Relaxed structures: Fm-3m YH2(111) on P42/nmc ZrO2(101)

2 cells of YH2(111) on 1 of ZrO2(101), with [10-1] along [010]; the film is strained by −0.5% and −2.1% in the plane and +0.5% along its normal. The learned potential PET-MAD placed the film on the substrate, for up to three pairs of terminations. DFT then relaxed up to 6 Å on each side of the interface, with the rest of the substrate held and the rest of the film rigid, and the same atoms of each slab alone.

The interface (16 H, 28 O, 8 Y and 14 Zr atoms), relaxed in r2SCAN+rVV10:
66
Lattice="3.5958 0 0 0 6.3232 0 0 0 44.8" pbc="T T F"
O 1.778 5.756 6.633
O 0.002 2.259 6.849
Zr 1.793 1.315 7.463
Zr 0.019 4.576 7.579
O 1.805 3.701 8.151
O 3.587 0.112 8.41
O 1.793 1.537 9.547
O 0.005 4.298 9.815
Zr 1.799 3.415 10.407
Zr 0.002 0.289 10.462
O 1.799 5.743 11.034
O 3.595 2.171 11.313
O 1.798 3.611 12.497
O 0 0.022 12.792
Zr 0 2.328 13.384
Zr 1.798 5.489 13.384
O 1.798 1.471 13.976
O 0 4.206 14.27
O 1.798 5.655 15.454
O 0 2.067 15.749
Zr 1.798 1.211 16.341
Zr 0 4.372 16.341
O 1.798 3.516 16.933
O 0 6.251 17.228
O 1.798 1.377 18.412
O 0 4.112 18.707
Zr 0 0.094 19.299
Zr 1.798 3.256 19.299
O 1.798 5.561 19.891
O 0 1.973 20.186
O 1.798 3.418 21.371
O 0 6.166 21.66
Zr 1.798 5.302 22.246
Zr 3.595 2.153 22.262
O 1.797 1.283 22.862
O 0 4.038 23.127
O 1.798 5.462 24.319
O 3.595 1.913 24.577
Zr 1.797 1.042 25.176
Zr 3.595 4.232 25.205
O 1.797 3.325 25.834
O 0 6.132 26.039
H 1.797 1.105 27.314
H 3.595 4.131 27.454
Y 1.797 3.131 28.213
Y 3.595 6.318 28.246
H 3.595 2.078 28.92
H 1.797 5.23 28.906
H 1.797 3.127 30.462
H 3.595 6.275 30.486
Y 3.595 2.051 31.195
Y 1.797 5.22 31.203
H 1.796 0.998 31.989
H 3.594 4.152 31.976
H 3.595 2.052 33.442
H 1.797 5.213 33.442
Y 1.796 0.989 34.203
Y 3.594 4.151 34.203
H 1.797 3.087 34.992
H 3.595 6.249 34.992
H 1.801 0.983 36.486
H 0.003 4.145 36.486
Y 1.804 3.083 37.184
Y 0.006 6.245 37.184
H 0.006 2.021 38.13
H 1.804 5.183 38.13

The strained slab of Fm-3m YH2(111) alone (16 H and 8 Y atoms), relaxed in r2SCAN+rVV10:
24
Lattice="3.5958 0 0 0 6.3232 0 0 0 24" pbc="T T F"
H 1.793 1.063 6.612
H 3.591 4.224 6.612
Y 3.591 0.004 7.576
Y 1.792 3.165 7.576
H 3.591 2.099 8.22
H 1.793 5.26 8.22
H 1.79 3.149 9.735
H 3.588 6.311 9.735
Y 3.587 2.084 10.497
Y 1.789 5.246 10.497
H 1.789 1.023 11.277
H 3.587 4.185 11.277
H 3.584 2.079 12.739
H 1.786 5.241 12.739
Y 1.784 1.017 13.5
Y 3.582 4.178 13.5
H 1.786 3.114 14.289
H 3.584 6.276 14.289
H 1.79 1.01 15.783
H 3.588 4.172 15.783
Y 1.792 3.11 16.481
Y 3.59 6.272 16.481
H 3.591 2.049 17.427
H 1.793 5.21 17.427
